Relaxed surfaces of Co4AsGe3 (Pm)

Miller indices refer to the conventional cell with roughly a = 5.4 Å, b = 3.2 Å, c = 6.0 Å, beta = 90.0°. A slab's termination, or an adsorbate's site, needn't be the most stable one. Unless it was free, the lattice is the bulk crystal's, which may come from another functional.

A (011) slab (6 As, 24 Co and 18 Ge atoms), relaxed in r2SCAN with the first 16 atoms held:
48
Lattice="5.3059 0 0 0.0203 13.6622 0 0 0 21.6477" pbc="T T F"
As 4.276 2.216 9.883
Ge 3.673 5.682 9.911
As 4.286 9.047 9.883
Ge 3.683 12.513 9.911
Co 5.295 0.299 10.702
Co 2.664 3.658 10.671
Co 5.305 7.13 10.702
Co 2.675 10.489 10.671
Co 2.681 0.793 10.972
Co 5.291 4.201 10.968
Co 2.691 7.624 10.972
Co 5.301 11.032 10.968
Ge 1.063 2.232 11.758
Ge 1.636 5.66 11.764
Ge 1.073 9.063 11.758
Ge 1.646 12.491 11.764
As 4.348 3.749 6.979
As 4.359 10.58 6.979
Ge 3.607 0.318 7.108
Ge 3.617 7.149 7.108
Co 5.244 1.763 7.934
Co 2.689 5.095 7.928
Co 5.254 8.595 7.934
Co 2.699 11.926 7.928
Co 2.706 2.343 8.118
Co 5.246 5.706 8.117
Co 2.717 9.174 8.118
Co 5.256 12.537 8.117
Ge 1.605 0.335 8.777
Ge 1.011 3.749 8.792
Ge 1.615 7.166 8.777
Ge 1.021 10.58 8.792
As 4.298 0.74 12.891
Ge 3.702 4.204 12.854
As 4.308 7.571 12.891
Ge 3.712 11.035 12.854
Co 2.629 2.184 13.52
Co 2.639 9.015 13.52
Co 0.076 5.616 13.559
Co 0.086 12.447 13.559
Co 0.016 2.798 13.7
Co 2.654 6.226 13.73
Co 0.026 9.629 13.7
Co 2.664 13.057 13.73
Ge 1.701 4.189 14.531
Ge 1.711 11.02 14.531
Ge 1.017 0.801 14.616
Ge 1.027 7.632 14.616

A (011) slab (6 As, 24 Co and 18 Ge atoms), relaxed in r2SCAN with the first 24 atoms held:
48
Lattice="5.3059 0 0 0.0203 13.6622 0 0 0 21.6477" pbc="T T F"
As 4.348 3.749 5.729
As 4.359 10.58 5.729
Ge 3.607 0.318 5.858
Ge 3.617 7.149 5.858
Co 5.244 1.763 6.684
Co 2.689 5.095 6.678
Co 5.254 8.595 6.684
Co 2.699 11.926 6.678
Co 2.706 2.343 6.868
Co 5.246 5.706 6.867
Co 2.717 9.174 6.868
Co 5.256 12.537 6.867
Ge 1.605 0.335 7.527
Ge 1.011 3.749 7.542
Ge 1.615 7.166 7.527
Ge 1.021 10.58 7.542
As 4.276 2.216 8.633
As 4.286 9.047 8.633
Ge 3.673 5.682 8.661
Ge 3.683 12.513 8.661
Co 2.664 3.658 9.421
Co 2.675 10.489 9.421
Co 5.295 0.299 9.452
Co 5.305 7.13 9.452
Co 2.692 0.777 9.701
Co 5.266 4.172 9.672
Co 2.702 7.608 9.701
Co 5.276 11.003 9.672
Ge 1.074 2.224 10.424
Ge 1.595 5.627 10.398
Ge 1.084 9.055 10.424
Ge 1.605 12.458 10.398
As 4.293 0.754 11.616
Ge 3.689 4.214 11.576
As 4.303 7.585 11.616
Ge 3.699 11.045 11.576
Co 2.614 2.191 12.203
Co 0.072 5.627 12.229
Co 2.624 9.022 12.203
Co 0.082 12.458 12.229
Co 0.014 2.805 12.373
Co 2.63 6.235 12.377
Co 0.024 9.636 12.373
Co 2.64 13.066 12.377
Ge 1.683 4.199 13.221
Ge 1.693 11.03 13.221
Ge 1.016 0.809 13.311
Ge 1.026 7.64 13.311

A (011) slab (6 As, 24 Co and 18 Ge atoms), relaxed in r2SCAN with the first 24 atoms held:
48
Lattice="5.3059 0 0 0.0203 13.6622 0 0 0 21.6477" pbc="T T F"
Ge 1.017 0.801 5.781
Ge 1.027 7.632 5.781
Ge 1.701 4.189 5.866
Ge 1.711 11.02 5.866
Co 0.016 2.798 6.697
Co 2.654 6.226 6.667
Co 0.026 9.629 6.697
Co 2.664 13.057 6.667
Co 0.076 5.616 6.838
Co 0.086 12.447 6.838
Co 2.629 2.184 6.878
Co 2.639 9.015 6.878
As 4.298 0.74 7.507
Ge 3.702 4.204 7.544
As 4.308 7.571 7.507
Ge 3.712 11.035 7.544
Ge 1.063 2.232 8.64
Ge 1.636 5.66 8.633
Ge 1.073 9.063 8.64
Ge 1.646 12.491 8.633
Co 2.681 0.793 9.426
Co 5.291 4.201 9.43
Co 2.691 7.624 9.426
Co 5.301 11.032 9.43
Co 5.305 0.313 9.641
Co 5.315 7.144 9.641
Co 2.644 3.691 9.683
Co 2.654 10.522 9.683
As 4.288 2.243 10.41
Ge 3.7 5.684 10.429
As 4.298 9.074 10.41
Ge 3.71 12.516 10.429
Ge 1.618 0.316 11.59
Ge 1.019 3.745 11.588
Ge 1.628 7.147 11.59
Ge 1.029 10.576 11.588
Co 2.728 2.33 12.189
Co 5.25 5.701 12.231
Co 2.738 9.161 12.189
Co 5.26 12.532 12.231
Co 5.25 1.744 12.374
Co 2.709 5.09 12.424
Co 5.26 8.575 12.374
Co 2.719 11.921 12.424
Ge 3.623 0.318 13.236
Ge 3.633 7.149 13.236
As 4.354 3.723 13.365
As 4.365 10.554 13.365

A (011) slab with H added as an adsorbate (12 As, 48 Co, 36 Ge and 1 H atoms, net moment 0.1 μB), relaxed in r2SCAN with the first 48 atoms held:
97
Lattice="10.6118 0 0 0.0203 13.6622 0 0 0 21.6477" pbc="T T F"
Ge 1.017 0.801 5.781
Ge 6.323 0.801 5.781
Ge 1.027 7.632 5.781
Ge 6.333 7.632 5.781
Ge 1.701 4.189 5.866
Ge 7.007 4.189 5.866
Ge 1.711 11.02 5.866
Ge 7.017 11.02 5.866
Co 0.016 2.798 6.697
Co 5.322 2.798 6.697
Co 2.654 6.226 6.667
Co 7.96 6.226 6.667
Co 0.026 9.629 6.697
Co 5.332 9.629 6.697
Co 2.664 13.057 6.667
Co 7.97 13.057 6.667
Co 0.076 5.616 6.838
Co 5.382 5.616 6.838
Co 0.086 12.447 6.838
Co 5.392 12.447 6.838
Co 2.629 2.184 6.878
Co 7.935 2.184 6.878
Co 2.639 9.015 6.878
Co 7.945 9.015 6.878
As 4.298 0.74 7.507
As 9.604 0.74 7.507
Ge 3.702 4.204 7.544
Ge 9.007 4.204 7.544
As 4.308 7.571 7.507
As 9.614 7.571 7.507
Ge 3.712 11.035 7.544
Ge 9.018 11.035 7.544
Ge 1.063 2.232 8.64
Ge 6.369 2.232 8.64
Ge 1.636 5.66 8.633
Ge 6.942 5.66 8.633
Ge 1.073 9.063 8.64
Ge 6.379 9.063 8.64
Ge 1.646 12.491 8.633
Ge 6.952 12.491 8.633
Co 2.681 0.793 9.426
Co 7.987 0.793 9.426
Co 5.291 4.201 9.43
Co 10.597 4.201 9.43
Co 2.691 7.624 9.426
Co 7.997 7.624 9.426
Co 5.301 11.032 9.43
Co 10.607 11.032 9.43
Co 5.298 0.309 9.643
Co 10.61 0.307 9.637
Co 5.314 7.144 9.64
Co 2.655 10.512 9.639
Co 2.643 3.696 9.696
Co 7.95 3.678 9.651
Co 10.608 7.132 9.655
Co 7.958 10.518 9.68
As 4.278 2.234 10.414
As 9.592 2.238 10.4
Ge 3.72 5.684 10.436
Ge 8.975 5.666 10.447
As 4.284 9.08 10.394
As 9.605 9.074 10.405
Ge 3.699 12.504 10.436
Ge 9.014 12.513 10.424
Ge 6.327 3.708 11.547
Ge 6.922 7.172 11.53
Ge 1.615 0.298 11.592
Ge 6.912 0.307 11.598
Ge 1.009 3.74 11.603
Ge 1.605 7.127 11.605
Ge 1.037 10.572 11.58
Ge 6.331 10.584 11.59
Co 2.711 2.311 12.181
Co 8.034 2.321 12.169
Co 10.517 5.685 12.235
Co 2.746 9.146 12.178
Co 8.041 9.159 12.187
Co 5.25 12.53 12.242
Co 10.557 12.525 12.22
Co 5.317 5.666 12.282
Co 5.268 8.584 12.349
Co 5.24 1.74 12.386
Co 10.551 1.734 12.366
Co 2.725 5.075 12.405
Co 10.566 8.573 12.384
Co 8.023 11.917 12.42
Co 7.956 5.116 12.516
Co 2.719 11.903 12.451
Ge 8.933 0.314 13.234
Ge 3.69 7.113 13.18
Ge 8.924 7.157 13.225
Ge 3.608 0.307 13.259
H 6.543 5.412 13.334
As 4.319 3.69 13.37
As 9.625 3.694 13.38
As 4.346 10.509 13.381
As 9.671 10.562 13.363

A (011) slab with H added as an adsorbate (12 As, 48 Co, 36 Ge and 1 H atoms, net moment 0.4 μB), relaxed in r2SCAN with the first 48 atoms held:
97
Lattice="10.6118 0 0 0.0203 13.6622 0 0 0 21.6477" pbc="T T F"
Ge 1.017 0.801 5.781
Ge 6.323 0.801 5.781
Ge 1.027 7.632 5.781
Ge 6.333 7.632 5.781
Ge 1.701 4.189 5.866
Ge 7.007 4.189 5.866
Ge 1.711 11.02 5.866
Ge 7.017 11.02 5.866
Co 0.016 2.798 6.697
Co 5.322 2.798 6.697
Co 2.654 6.226 6.667
Co 7.96 6.226 6.667
Co 0.026 9.629 6.697
Co 5.332 9.629 6.697
Co 2.664 13.057 6.667
Co 7.97 13.057 6.667
Co 0.076 5.616 6.838
Co 5.382 5.616 6.838
Co 0.086 12.447 6.838
Co 5.392 12.447 6.838
Co 2.629 2.184 6.878
Co 7.935 2.184 6.878
Co 2.639 9.015 6.878
Co 7.945 9.015 6.878
As 4.298 0.74 7.507
As 9.604 0.74 7.507
Ge 3.702 4.204 7.544
Ge 9.007 4.204 7.544
As 4.308 7.571 7.507
As 9.614 7.571 7.507
Ge 3.712 11.035 7.544
Ge 9.018 11.035 7.544
Ge 1.063 2.232 8.64
Ge 6.369 2.232 8.64
Ge 1.636 5.66 8.633
Ge 6.942 5.66 8.633
Ge 1.073 9.063 8.64
Ge 6.379 9.063 8.64
Ge 1.646 12.491 8.633
Ge 6.952 12.491 8.633
Co 2.681 0.793 9.426
Co 7.987 0.793 9.426
Co 5.291 4.201 9.43
Co 10.597 4.201 9.43
Co 2.691 7.624 9.426
Co 7.997 7.624 9.426
Co 5.301 11.032 9.43
Co 10.607 11.032 9.43
Co 5.31 0.319 9.647
Co 10.61 0.313 9.647
Co 0.011 7.142 9.635
Co 5.309 7.144 9.644
Co 2.64 3.691 9.658
Co 7.949 3.693 9.69
Co 2.659 10.525 9.703
Co 7.957 10.518 9.677
As 9.594 2.245 10.409
As 4.283 2.252 10.384
Ge 3.691 5.681 10.433
Ge 9.009 5.689 10.422
As 4.296 9.07 10.426
As 9.602 9.069 10.41
Ge 3.72 12.517 10.405
Ge 9.014 12.51 10.427
Ge 1.629 0.321 11.611
Ge 6.929 0.289 11.601
Ge 6.327 3.743 11.587
Ge 1.013 3.756 11.582
Ge 1.624 7.142 11.591
Ge 6.933 7.15 11.586
Ge 1.022 10.55 11.591
Ge 6.33 10.582 11.593
Co 8.031 2.311 12.179
Co 2.731 2.35 12.164
Co 5.256 5.701 12.231
Co 10.546 5.706 12.228
Co 2.74 9.144 12.21
Co 8.036 9.165 12.187
Co 10.573 12.525 12.222
Co 5.248 12.529 12.283
Co 5.27 1.724 12.375
Co 10.555 1.744 12.375
Co 2.708 5.085 12.437
Co 8.01 5.087 12.408
Co 5.261 8.568 12.396
Co 10.558 8.568 12.372
Co 2.701 11.906 12.378
Co 8.032 11.915 12.43
Ge 8.938 0.307 13.245
Ge 3.619 7.126 13.244
Ge 8.937 7.153 13.24
Ge 3.61 0.343 13.277
As 4.342 3.704 13.351
As 9.651 3.722 13.355
As 9.668 10.538 13.374
As 4.351 10.564 13.351
H 3.207 0.279 14.763

A (011) slab with H added as an adsorbate (12 As, 48 Co, 36 Ge and 1 H atoms), relaxed in r2SCAN with the first 48 atoms held:
97
Lattice="10.6118 0 0 0.0203 13.6622 0 0 0 21.6477" pbc="T T F"
As 4.348 3.749 5.729
As 9.654 3.749 5.729
As 4.359 10.58 5.729
As 9.665 10.58 5.729
Ge 3.607 0.318 5.858
Ge 8.913 0.318 5.858
Ge 3.617 7.149 5.858
Ge 8.923 7.149 5.858
Co 5.244 1.763 6.684
Co 10.55 1.763 6.684
Co 2.689 5.095 6.678
Co 7.995 5.095 6.678
Co 5.254 8.595 6.684
Co 10.56 8.595 6.684
Co 2.699 11.926 6.678
Co 8.005 11.926 6.678
Co 2.706 2.343 6.868
Co 8.012 2.343 6.868
Co 5.246 5.706 6.867
Co 10.552 5.706 6.867
Co 2.717 9.174 6.868
Co 8.022 9.174 6.868
Co 5.256 12.537 6.867
Co 10.562 12.537 6.867
Ge 1.605 0.335 7.527
Ge 6.911 0.335 7.527
Ge 1.011 3.749 7.542
Ge 6.317 3.749 7.542
Ge 1.615 7.166 7.527
Ge 6.921 7.166 7.527
Ge 1.021 10.58 7.542
Ge 6.327 10.58 7.542
As 4.276 2.216 8.633
As 9.582 2.216 8.633
As 4.286 9.047 8.633
As 9.592 9.047 8.633
Ge 3.673 5.682 8.661
Ge 8.979 5.682 8.661
Ge 3.683 12.513 8.661
Ge 8.989 12.513 8.661
Co 2.664 3.658 9.421
Co 7.97 3.658 9.421
Co 2.675 10.489 9.421
Co 7.98 10.489 9.421
Co 5.295 0.299 9.452
Co 10.601 0.299 9.452
Co 5.305 7.13 9.452
Co 10.611 7.13 9.452
Co 2.692 0.777 9.707
Co 7.997 0.777 9.7
Co 5.263 4.17 9.674
Co 10.572 4.175 9.671
Co 2.702 7.61 9.694
Co 8.005 7.606 9.701
Co 5.273 11.001 9.673
Co 10.582 11 9.673
Ge 1.071 2.226 10.426
Ge 6.379 2.224 10.426
Ge 1.608 5.626 10.387
Ge 6.899 5.625 10.396
Ge 1.09 9.06 10.403
Ge 6.386 9.055 10.423
Ge 1.603 12.459 10.401
Ge 6.906 12.459 10.401
As 4.295 0.746 11.615
As 9.597 0.753 11.618
Ge 3.681 4.207 11.58
Ge 8.984 4.196 11.575
As 4.288 7.589 11.616
As 9.616 7.581 11.622
Ge 3.694 11.038 11.58
Ge 8.992 11.054 11.566
Co 2.619 2.183 12.202
Co 7.914 2.183 12.211
Co 0.062 5.602 12.218
Co 5.368 5.631 12.219
Co 2.611 9.028 12.223
Co 7.934 9.021 12.194
Co 5.385 12.448 12.238
Co 0.078 12.453 12.23
Co 0.014 9.652 12.335
Co 0.018 2.8 12.373
Co 5.318 2.801 12.375
Co 2.628 6.214 12.396
Co 7.936 6.23 12.369
Co 5.331 9.631 12.377
Co 2.638 13.064 12.379
Co 7.942 13.065 12.382
Ge 1.688 4.185 13.234
Ge 6.982 4.204 13.215
Ge 1.687 11.022 13.215
Ge 7.001 11.026 13.225
Ge 1.008 0.808 13.306
Ge 6.314 0.805 13.318
Ge 1.044 7.634 13.295
Ge 6.336 7.635 13.302
H 0.441 7.702 14.715

A (011) slab with S added as an adsorbate (12 As, 48 Co, 36 Ge and 1 S atoms, net moment 0.3 μB), relaxed in r2SCAN with the first 48 atoms held:
97
Lattice="10.6118 0 0 0.0203 13.6622 0 0 0 21.6477" pbc="T T F"
Ge 1.017 0.801 5.781
Ge 6.323 0.801 5.781
Ge 1.027 7.632 5.781
Ge 6.333 7.632 5.781
Ge 1.701 4.189 5.866
Ge 7.007 4.189 5.866
Ge 1.711 11.02 5.866
Ge 7.017 11.02 5.866
Co 0.016 2.798 6.697
Co 5.322 2.798 6.697
Co 2.654 6.226 6.667
Co 7.96 6.226 6.667
Co 0.026 9.629 6.697
Co 5.332 9.629 6.697
Co 2.664 13.057 6.667
Co 7.97 13.057 6.667
Co 0.076 5.616 6.838
Co 5.382 5.616 6.838
Co 0.086 12.447 6.838
Co 5.392 12.447 6.838
Co 2.629 2.184 6.878
Co 7.935 2.184 6.878
Co 2.639 9.015 6.878
Co 7.945 9.015 6.878
As 4.298 0.74 7.507
As 9.604 0.74 7.507
Ge 3.702 4.204 7.544
Ge 9.007 4.204 7.544
As 4.308 7.571 7.507
As 9.614 7.571 7.507
Ge 3.712 11.035 7.544
Ge 9.018 11.035 7.544
Ge 1.063 2.232 8.64
Ge 6.369 2.232 8.64
Ge 1.636 5.66 8.633
Ge 6.942 5.66 8.633
Ge 1.073 9.063 8.64
Ge 6.379 9.063 8.64
Ge 1.646 12.491 8.633
Ge 6.952 12.491 8.633
Co 2.681 0.793 9.426
Co 7.987 0.793 9.426
Co 5.291 4.201 9.43
Co 10.597 4.201 9.43
Co 2.691 7.624 9.426
Co 7.997 7.624 9.426
Co 5.301 11.032 9.43
Co 10.607 11.032 9.43
Co 5.303 0.32 9.643
Co 10.596 0.304 9.631
Co 0.012 7.145 9.635
Co 2.651 3.67 9.675
Co 7.963 3.68 9.722
Co 5.307 7.145 9.653
Co 2.655 10.527 9.692
Co 7.958 10.514 9.665
Ge 3.684 5.674 10.434
Ge 9.01 5.692 10.417
As 4.298 9.079 10.42
As 9.602 9.073 10.41
Ge 3.737 12.507 10.42
Ge 8.997 12.509 10.443
As 4.271 2.235 10.452
As 9.628 2.229 10.486
Ge 1.609 0.295 11.45
Ge 1.009 3.808 11.537
Ge 6.907 0.342 11.601
Ge 6.325 3.719 11.598
Ge 1.621 7.17 11.589
Ge 6.929 7.162 11.595
Ge 1.031 10.571 11.587
Ge 6.34 10.632 11.593
Co 8.078 2.337 12.231
Co 2.659 2.387 12.209
Co 5.25 5.696 12.229
Co 10.541 5.724 12.241
Co 2.747 9.171 12.205
Co 8.032 9.192 12.179
Co 10.584 12.532 12.235
Co 5.245 12.557 12.296
Co 7.994 5.103 12.39
Co 5.273 8.6 12.4
Co 10.559 8.597 12.378
Co 2.694 11.953 12.398
Co 5.221 1.747 12.461
Co 2.7 5.124 12.479
Co 8.04 11.969 12.48
Co 0.077 1.729 12.57
Ge 3.628 7.161 13.239
Ge 8.934 7.185 13.245
Ge 8.935 0.349 13.27
Ge 3.481 0.355 13.291
As 4.346 10.599 13.342
As 4.337 3.734 13.372
As 9.625 3.806 13.404
As 9.665 10.562 13.374
S 1.688 1.713 14.077

A (011) slab with S added as an adsorbate (12 As, 48 Co, 36 Ge and 1 S atoms, net moment 1.1 μB), relaxed in r2SCAN with the first 48 atoms held:
97
Lattice="10.6118 0 0 0.0203 13.6622 0 0 0 21.6477" pbc="T T F"
As 4.348 3.749 5.729
As 9.654 3.749 5.729
As 4.359 10.58 5.729
As 9.665 10.58 5.729
Ge 3.607 0.318 5.858
Ge 8.913 0.318 5.858
Ge 3.617 7.149 5.858
Ge 8.923 7.149 5.858
Co 5.244 1.763 6.684
Co 10.55 1.763 6.684
Co 2.689 5.095 6.678
Co 7.995 5.095 6.678
Co 5.254 8.595 6.684
Co 10.56 8.595 6.684
Co 2.699 11.926 6.678
Co 8.005 11.926 6.678
Co 2.706 2.343 6.868
Co 8.012 2.343 6.868
Co 5.246 5.706 6.867
Co 10.552 5.706 6.867
Co 2.717 9.174 6.868
Co 8.022 9.174 6.868
Co 5.256 12.537 6.867
Co 10.562 12.537 6.867
Ge 1.605 0.335 7.527
Ge 6.911 0.335 7.527
Ge 1.011 3.749 7.542
Ge 6.317 3.749 7.542
Ge 1.615 7.166 7.527
Ge 6.921 7.166 7.527
Ge 1.021 10.58 7.542
Ge 6.327 10.58 7.542
As 4.276 2.216 8.633
As 9.582 2.216 8.633
As 4.286 9.047 8.633
As 9.592 9.047 8.633
Ge 3.673 5.682 8.661
Ge 8.979 5.682 8.661
Ge 3.683 12.513 8.661
Ge 8.989 12.513 8.661
Co 2.664 3.658 9.421
Co 7.97 3.658 9.421
Co 2.675 10.489 9.421
Co 7.98 10.489 9.421
Co 5.295 0.299 9.452
Co 10.601 0.299 9.452
Co 5.305 7.13 9.452
Co 10.611 7.13 9.452
Co 2.691 0.76 9.727
Co 8.002 0.77 9.695
Co 5.266 4.165 9.679
Co 10.575 4.168 9.675
Co 2.693 7.609 9.712
Co 7.994 7.618 9.738
Co 5.293 11.011 9.656
Co 10.581 10.993 9.669
Ge 1.069 2.219 10.429
Ge 6.391 2.219 10.429
Ge 1.595 5.63 10.412
Ge 6.9 5.62 10.41
Ge 1.076 9.065 10.445
Ge 1.547 12.463 10.428
Ge 6.93 12.458 10.42
Ge 6.358 9.08 10.501
As 4.301 7.494 11.542
Ge 3.713 11.034 11.457
As 4.312 0.74 11.608
As 9.617 0.685 11.617
Ge 3.692 4.184 11.589
Ge 9.001 4.184 11.581
As 9.611 7.576 11.613
Ge 9.032 11.018 11.605
Co 7.938 2.149 12.211
Co 2.619 2.16 12.206
Co 0.066 5.608 12.243
Co 2.706 8.952 12.183
Co 5.381 12.442 12.226
Co 5.384 5.594 12.275
Co 7.916 9.014 12.256
Co 0.015 2.759 12.39
Co 5.329 2.773 12.385
Co 2.624 6.187 12.419
Co 7.943 6.209 12.384
Co 0.063 9.599 12.448
Co 0.103 12.419 12.401
Co 2.674 13.036 12.359
Co 7.947 13.024 12.425
Co 5.23 9.615 12.605
Ge 1.68 4.169 13.212
Ge 7.004 4.157 13.219
Ge 1.8 10.966 13.245
Ge 1.037 0.775 13.309
Ge 6.327 0.776 13.331
Ge 1.039 7.643 13.323
Ge 6.324 7.599 13.278
Ge 7.005 11.013 13.267
S 3.589 9.646 14.104
